Relaxed surfaces of HfGeO4 (I41/a)

Miller indices refer to the conventional cell with roughly a = 4.9 Å, c = 10.5 Å. A slab's termination, or an adsorbate's site, needn't be the most stable one. Unless it was free, the lattice is the bulk crystal's, which may come from another functional.

A (001) slab (5 Ge, 5 Hf and 20 O atoms), relaxed in r2SCAN:
30
Lattice="4.8542 0 0 0 4.8542 0 0 0 27.2402" pbc="T T F"
O 1.05 2.455 7.471
O 3.805 4.827 7.471
Ge 0 1.214 8.185
Hf 2.427 3.641 8.437
O 1.24 0.328 9.136
O 3.614 2.1 9.136
O 1.331 2.799 10.169
O 3.523 4.483 10.169
Hf 2.427 1.214 10.985
Ge 0 3.641 10.975
O 0.84 0.095 11.829
O 4.014 2.333 11.829
O 3.263 0.097 12.772
O 1.591 2.33 12.772
Hf 0 1.214 13.62
Ge 2.427 3.641 13.62
O 3.737 2.805 14.468
O 1.117 4.477 14.468
O 3.735 0.374 15.412
O 1.119 2.053 15.412
Ge 2.427 1.214 16.265
Hf 0 3.641 16.256
O 3.269 2.545 17.072
O 1.585 4.736 17.072
O 0.886 2.453 18.104
O 3.968 4.828 18.104
Hf 2.427 3.641 18.804
Ge 0 1.214 19.056
O 1.241 0.164 19.769
O 3.613 2.263 19.769

A (001) slab with Ge2O2 beyond the crystal's formula (10 Ge, 8 Hf and 34 O atoms), relaxed in r2SCAN:
52
Lattice="6.8649 0 0 0 6.8649 0 0 0 28.1504" pbc="T T F"
Ge 5.758 6.108 7.779
O 0.596 6.126 8.459
O 5.657 4.556 9.014
O 5.542 0.799 9.101
O 2.571 0.813 9.205
O 2.455 4.491 9.274
Ge 0.682 4.586 9.619
Hf 0.725 0.838 10.023
Ge 4.056 0.858 10.06
O 0.585 2.863 10.14
Hf 4.077 4.305 10.293
O 3.938 2.363 10.997
O 0.458 5.789 10.974
O 4.297 6.248 11.04
O 6.269 1.077 11.829
O 2.105 0.746 11.904
O 5.563 4.135 11.935
O 2.768 4.417 12.022
Ge 5.986 2.595 12.677
Hf 5.997 6.029 12.727
Ge 2.547 6.057 12.693
Hf 2.636 2.531 12.877
O 0.668 2.946 13.463
O 4.526 2.232 13.638
O 1.047 5.706 13.599
O 4.052 6.343 13.61
O 6.245 0.522 14.54
O 5.772 4.633 14.512
O 2.386 1.159 14.551
O 2.765 3.919 14.687
Hf 0.796 4.334 15.273
Hf 4.3 0.836 15.423
Ge 0.885 0.808 15.458
Ge 4.312 4.27 15.473
O 0.665 2.448 16.129
O 4.734 2.73 16.215
O 1.328 6.119 16.247
O 4.028 5.788 16.322
O 6 0.617 17.11
O 2.975 1.076 17.177
O 6.36 4.502 17.153
Hf 6.22 2.56 17.858
O 2.848 4.002 18.011
Hf 2.707 6.027 18.127
Ge 6.241 6.007 18.09
Ge 2.75 2.279 18.532
O 0.977 2.374 18.876
O 0.861 6.052 18.945
O 4.755 6.066 19.049
O 4.641 2.308 19.137
O 2.837 0.738 19.692
Ge 4.54 0.757 20.371

A (001) slab with Ge2O2 beyond the crystal's formula (10 Ge, 8 Hf and 34 O atoms), relaxed in r2SCAN:
52
Lattice="4.8542 0 0 0 9.7085 0 0 0 28.1504" pbc="T T F"
Ge 3.551 0.2 7.925
O 4.829 8.803 8.619
O 2.237 3.77 9.095
O 4.379 1.528 9.211
O 4.768 6.267 9.157
O 2.483 8.852 9.219
Ge 3.715 7.564 9.764
Ge 3.33 2.752 9.994
Hf 0.906 0.072 10.24
Hf 1.143 5.111 10.161
O 2.575 6.444 10.608
O 2.249 1.61 10.853
O 4.437 3.811 10.887
O 4.386 8.556 11.13
O 0.095 1.173 11.932
O 2.031 3.947 11.88
O 0.306 6.055 11.945
O 1.919 8.8 11.969
Ge 1.258 2.431 12.5
Ge 1.2 7.364 12.73
Hf 3.677 4.854 12.776
Hf 3.607 9.642 12.911
O 2.503 1.626 13.506
O 4.826 3.275 13.513
O 2.542 6.503 13.507
O 4.748 8.092 13.697
O 2.533 4.044 14.454
O 4.778 0.801 14.644
O 4.739 5.632 14.643
O 2.456 8.86 14.637
Hf 3.674 2.494 15.239
Ge 1.227 4.772 15.421
Hf 3.605 7.282 15.374
Ge 1.169 9.705 15.65
O 2.332 1.254 16.218
O 0.508 3.335 16.182
O 2.121 6.081 16.205
O 0.396 8.188 16.27
O 2.895 3.58 17.021
O 0.178 0.817 17.298
O 2.845 8.325 17.263
O 4.706 5.692 17.543
Hf 1.521 2.355 17.91
Hf 1.284 7.025 17.989
Ge 3.952 9.384 18.156
Ge 3.566 4.572 18.386
O 2.902 0.899 18.94
O 4.798 3.284 18.932
O 2.513 5.868 18.993
O 0.19 8.366 19.055
O 2.452 3.332 19.532
Ge 3.731 2.227 20.226

A (001) slab with O6 beyond the crystal's formula (8 Ge, 8 Hf and 38 O atoms), relaxed in r2SCAN:
54
Lattice="6.8649 0 0 0 6.8649 0 0 0 29.8703" pbc="T T F"
O 2.056 2.281 8.097
O 3.181 2.434 8.605
O 1.036 2.173 8.909
O 5.898 0.949 10.103
O 6.085 4.156 10.115
O 2.459 4.465 10.108
O 2.736 0.531 10.15
Ge 0.841 4.299 10.832
Ge 4.326 0.818 10.868
Hf 0.877 0.897 11.02
Hf 4.284 4.276 11.081
O 4.02 2.349 11.748
O 1.12 2.798 11.784
O 0.601 5.817 11.753
O 4.572 6.192 11.829
O 2.231 0.684 12.797
O 6.354 1.046 12.781
O 5.665 4.098 12.805
O 2.919 4.467 12.802
Hf 2.567 2.572 13.623
Ge 6.011 2.566 13.617
Ge 2.577 6.011 13.602
Hf 6.01 6.011 13.609
O 1.057 5.671 14.448
O 4.482 2.234 14.451
O 0.663 2.909 14.463
O 4.092 6.334 14.469
O 6.206 0.531 15.401
O 2.375 1.193 15.422
O 2.769 3.956 15.408
O 5.815 4.631 15.419
Hf 0.865 4.293 16.247
Ge 0.855 0.854 16.268
Hf 4.287 0.854 16.261
Ge 4.287 4.299 16.253
O 0.514 2.398 17.069
O 4.632 2.767 17.066
O 3.943 5.819 17.089
O 1.201 6.181 17.074
O 5.725 0.673 18.042
O 2.832 1.048 18.117
O 2.312 4.067 18.086
O 6.277 4.515 18.123
Hf 6.013 2.589 18.789
Hf 2.556 5.968 18.85
Ge 2.591 2.566 19.038
Ge 5.971 6.047 19.003
O 0.697 6.334 19.72
O 0.974 2.4 19.762
O 4.212 2.709 19.755
O 4.399 5.916 19.767
O 2.397 4.691 20.962
O 0.252 4.431 21.265
O 1.376 4.584 21.773
